Relaxed structures: Cmcm CrB(010) on Cmcm VB(010)

1 cell of CrB(010) on 1 of VB(010), with [001] along [001]; the film is strained by +4.3% and +1.9% in the plane and −1.3% along its normal. The learned potential PET-MAD placed the film on the substrate, for up to three pairs of terminations. DFT then relaxed up to 6 Å on each side of the interface, with the rest of the substrate held and the rest of the film rigid, and the same atoms of each slab alone.

The interface (12 B, 6 Cr and 6 V atoms), relaxed in r2SCAN+rVV10:
24
Lattice="2.9552 0 0 0 3.0308 0 0 0 35.84" pbc="T T F"
V 2.216 0 7.14
B 0.739 1.512 7.707
B 2.216 1.516 8.713
V 0.739 0 9.395
V 2.216 1.516 11.033
B 0.739 0 11.699
B 2.216 0 12.705
V 0.739 1.516 13.381
V 2.216 0.001 15.022
B 0.738 1.516 15.683
B 2.216 1.516 16.698
V 0.738 0.001 17.351
Cr 2.215 1.516 18.964
B 0.737 0.001 19.603
B 2.215 0.001 20.605
Cr 0.737 1.516 21.2
Cr 2.215 0.001 22.848
B 0.737 1.516 23.434
B 2.215 1.516 24.446
Cr 0.738 0.001 25.039
Cr 2.216 1.519 26.657
B 0.737 0 27.26
B 2.215 3.029 28.342
Cr 0.736 1.514 28.739

The strained slab of Cmcm CrB(010) alone (6 B and 6 Cr atoms), relaxed in r2SCAN+rVV10:
12
Lattice="2.9552 0 0 0 3.0308 0 0 0 23.04" pbc="T T F"
Cr 2.213 1.518 6.744
B 0.735 0.002 7.104
B 2.213 0.002 8.19
Cr 0.735 1.518 8.811
Cr 2.213 0.002 10.423
B 0.735 1.518 11.016
B 2.213 1.518 12.027
Cr 0.736 0.003 12.621
Cr 2.214 1.52 14.238
B 0.735 0.002 14.841
B 2.213 3.03 15.923
Cr 0.734 1.515 16.32

The interface (12 B, 6 Cr and 6 V atoms), relaxed in r2SCAN+rVV10:
24
Lattice="2.9552 0 0 0 3.0308 0 0 0 35.84" pbc="T T F"
B 2.22 3.029 6.928
V 0.741 1.515 7.278
V 2.217 3.03 9.036
B 0.739 1.514 9.658
B 2.216 1.515 10.687
V 0.739 0 11.361
V 2.216 1.514 12.992
B 0.739 3.03 13.665
B 2.216 3.03 14.673
V 0.739 1.514 15.342
V 2.216 3.028 16.989
B 0.738 1.513 17.656
B 2.216 1.513 18.657
Cr 0.738 3.028 19.271
Cr 2.216 1.512 20.893
B 0.738 3.027 21.494
B 2.216 3.027 22.492
Cr 0.738 1.512 23.093
Cr 2.215 3.027 24.72
B 0.737 1.511 25.311
B 2.215 1.51 26.372
Cr 0.738 3.024 26.887
Cr 2.217 1.51 28.624
B 0.74 3.026 28.944

The strained slab of Cmcm CrB(010) alone (6 B and 6 Cr atoms), relaxed in r2SCAN+rVV10:
12
Lattice="2.9552 0 0 0 3.0308 0 0 0 24" pbc="T T F"
B 2.213 1.51 6.918
Cr 0.736 3.026 7.306
Cr 2.213 1.51 9
B 0.736 3.025 9.564
B 2.213 3.025 10.585
Cr 0.736 1.51 11.187
Cr 2.213 3.026 12.812
B 0.735 1.509 13.403
B 2.213 1.508 14.464
Cr 0.736 3.023 14.979
Cr 2.215 1.509 16.715
B 0.738 3.025 17.035
